Relaxed structures from a DFT study of gaseous RuOCl3; name: trichlorooxoruthenium

They can include metastable forms and fragments. An ion may have rearranged or come apart. Learned potentials proposed many of the starting structures.

The neutral form of RuOCl3 (3 Cl, 1 O and 1 Ru atoms, doublet), relaxed in ωB97X-D3(BJ):
5
pbc="F F F"
Ru 0.062 0.264 0.123
O 0.037 1.18 1.456
Cl -0.766 -1.728 0.588
Cl -1.321 0.726 -1.515
Cl 1.988 -0.441 -0.651

The cation of RuOCl3 (3 Cl, 1 O and 1 Ru atoms, charge +1, triplet), relaxed in ωB97X-D3(BJ):
5
pbc="F F F"
Ru 0.02 0.144 0.125
O 0.193 1.355 1.177
Cl -0.834 -1.617 0.974
Cl -1.237 0.62 -1.531
Cl 1.858 -0.502 -0.745

The anion of RuOCl3 (3 Cl, 1 O and 1 Ru atoms, charge -1, singlet), relaxed in ωB97X-D3(BJ):
5
pbc="F F F"
Ru 0.044 0.256 0.193
O 0.262 1.546 1.168
Cl -0.909 -1.621 1.077
Cl -1.275 0.507 -1.653
Cl 1.878 -0.687 -0.785
